Relaxed crystal structures

Sr4Ni2V2O11 (R-3m), relaxed in r2SCAN:
{"group": "R-3m", "cell": {"a": 5.565, "c": 27.86}, "sites": [["Sr", "3a", 0, 0, 0], ["Sr", "3b", 0, 0, 0.5], ["Sr", "6c", 0, 0, 0.2662], ["Ni", "6c", 0, 0, 0.374], ["V", "6c", 0, 0, 0.1154], ["O", "6c", 0, 0, 0.1758], ["O", "9e", 0.5, 0, 0], ["O", "18h", 0.1647, 0.8353, 0.0917]]}

Sr4Ni2O3(PO4)2 (R-3m), relaxed in r2SCAN:
{"group": "R-3m", "cell": {"a": 5.486, "c": 27.433}, "sites": [["Sr", "3a", 0, 0, 0], ["Sr", "3b", 0, 0, 0.5], ["Sr", "6c", 0, 0, 0.2627], ["Ni", "6c", 0, 0, 0.3729], ["P", "6c", 0, 0, 0.1155], ["O", "6c", 0, 0, 0.1707], ["O", "9e", 0.5, 0, 0], ["O", "18h", 0.1522, 0.8478, 0.0946]]}

Sr4Ni2O3(AsO4)2 (R-3m), relaxed in r2SCAN:
{"group": "R-3m", "cell": {"a": 5.576, "c": 27.966}, "sites": [["Sr", "3a", 0, 0, 0], ["Sr", "3b", 0, 0, 0.5], ["Sr", "6c", 0, 0, 0.2651], ["Ni", "6c", 0, 0, 0.3721], ["As", "6c", 0, 0, 0.1162], ["O", "6c", 0, 0, 0.1758], ["O", "9e", 0.5, 0, 0], ["O", "18h", 0.1627, 0.8373, 0.0931]]}

Sr4Ni2Mn2O11 (R-3m), relaxed in r2SCAN:
{"group": "R-3m", "cell": {"a": 5.507, "c": 27.743}, "sites": [["Sr", "3a", 0, 0, 0], ["Sr", "3b", 0, 0, 0.5], ["Sr", "6c", 0, 0, 0.2645], ["Ni", "6c", 0, 0, 0.3737], ["Mn", "6c", 0, 0, 0.1147], ["O", "6c", 0, 0, 0.1746], ["O", "9e", 0.5, 0, 0], ["O", "18h", 0.1646, 0.8354, 0.0901]]}

Sr4Ni2Cr2O11 (C2/m), relaxed in r2SCAN:
{"group": "C2/m", "cell": {"a": 9.58, "b": 5.534, "c": 9.797, "beta": 108.86}, "sites": [["Sr", "2a", 0, 0, 0], ["Sr", "2d", 0, 0.5, 0.5], ["Sr", "4i", 0.2662, 0, 0.7962], ["Ni", "4i", 0.3736, 0, 0.1218], ["Cr", "4i", 0.1146, 0, 0.3459], ["O", "4i", 0.181, 0, 0.5256], ["O", "2b", 0, 0.5, 0], ["O", "4e", 0.25, 0.25, 0], ["O", "4i", 0.2573, 0, 0.2751], ["O", "8j", 0.0079, 0.2451, 0.2722]]}

Sr5Ni2O4Cl6 (I4/mmm), relaxed in r2SCAN:
{"group": "I4/mmm", "cell": {"a": 5.71, "c": 22.296}, "sites": [["Sr", "2a", 0, 0, 0], ["Sr", "8g", 0, 0.5, 0.1782], ["Ni", "4e", 0, 0, 0.2547], ["O", "8f", 0.25, 0.25, 0.25], ["Cl", "4c", 0, 0.5, 0], ["Cl", "4e", 0, 0, 0.1292], ["Cl", "4e", 0, 0, 0.3679]]}

Sr4Ni2V2O11 (R-3m), relaxed in r2SCAN+U:
{"group": "R-3m", "cell": {"a": 5.593, "c": 27.883}, "sites": [["Sr", "3a", 0, 0, 0], ["Sr", "3b", 0, 0, 0.5], ["Sr", "6c", 0, 0, 0.2666], ["Ni", "6c", 0, 0, 0.3739], ["V", "6c", 0, 0, 0.1158], ["O", "6c", 0, 0, 0.1762], ["O", "9e", 0.5, 0, 0], ["O", "18h", 0.1641, 0.8359, 0.0924]]}

Sr4Ni2V2O11 (R32), relaxed in r2SCAN:
{"group": "R32", "cell": {"a": 5.579, "c": 27.794}, "sites": [["Sr", "3a", 0, 0, 0], ["Sr", "3b", 0, 0, 0.5], ["Sr", "6c", 0, 0, 0.2662], ["Ni", "6c", 0, 0, 0.3736], ["V", "6c", 0, 0, 0.1153], ["O", "6c", 0, 0, 0.1758], ["O", "9d", 0.4487, 0, 0], ["O", "18f", 0.1419, 0.8132, 0.0918]]}

Sr2NiO3Cl (P4/nmm), relaxed in r2SCAN:
{"group": "P4/nmm", "origin": 2, "cell": {"a": 3.822, "c": 14.656}, "sites": [["Sr", "2c", 0.75, 0.75, 0.0939], ["Sr", "2c", 0.75, 0.75, 0.3372], ["Ni", "2c", 0.25, 0.25, 0.2039], ["O", "4f", 0.25, 0.75, 0.2241], ["O", "2c", 0.25, 0.25, 0.0742], ["Cl", "2c", 0.25, 0.25, 0.4203]]}
